Relaxed point defects in GdAuZn2 (Cmcm)

Each is one defect in a periodic cell, named by the atoms that it adds and removes. Nearby atoms may have rearranged, and its site needn't be the most stable one. Unless it was free, the lattice is the bulk crystal's, which may come from another functional.

One Au vacancy (Au11Gd12Zn24, net moment 86.8 μB), relaxed in PBEsol:
47
Lattice="0 9.9066 0 6.7285 -4.9533 -6.6833 -6.7285 4.9533 -6.6833" pbc="T T T"
Zn 0 3.71 -12.967
Gd 0 0.746 -11.696
Zn 2.176 -1.244 -10.428
Zn 0 3.71 -10.424
Zn -2.176 8.662 -10.428
Zn 2.212 1.2 -9.622
Zn 0 6.163 -9.571
Zn -2.212 11.107 -9.622
Gd 4.485 -0.897 -8.355
Au 4.492 2.037 -8.363
Gd -2.244 4.056 -8.353
Gd 2.244 4.056 -8.353
Gd -4.485 9.009 -8.355
Au -4.492 11.943 -8.363
Au 0 2.045 -8.309
Au -2.236 6.99 -8.345
Au 2.236 6.99 -8.345
Gd 0 9.026 -8.26
Zn 2.275 1.207 -7.074
Zn -4.516 6.153 -7.086
Zn 4.516 6.153 -7.086
Zn -2.275 11.114 -7.074
Zn 0 6.18 -7.033
Zn 2.276 -1.203 -6.268
Zn -4.552 3.709 -6.28
Zn 4.552 3.709 -6.28
Zn 0 3.773 -6.271
Zn -2.276 8.703 -6.268
Au 4.519 -2.057 -5.012
Gd 0 0.947 -5.012
Gd 4.566 0.897 -5.012
Au -2.278 2.92 -5.012
Au 2.278 2.92 -5.012
Gd -2.254 5.856 -5.012
Gd 2.254 5.856 -5.012
Au -4.519 7.85 -5.012
Au 0 7.918 -5.012
Gd -4.566 10.804 -5.012
Zn 2.276 -1.203 -3.757
Zn 0 3.773 -3.753
Zn -2.276 8.703 -3.757
Zn 2.275 1.207 -2.951
Zn 0 6.18 -2.992
Zn -2.275 11.114 -2.951
Gd 0 9.026 -1.765
Au 0 2.045 -1.716
Zn 0 6.163 -0.453
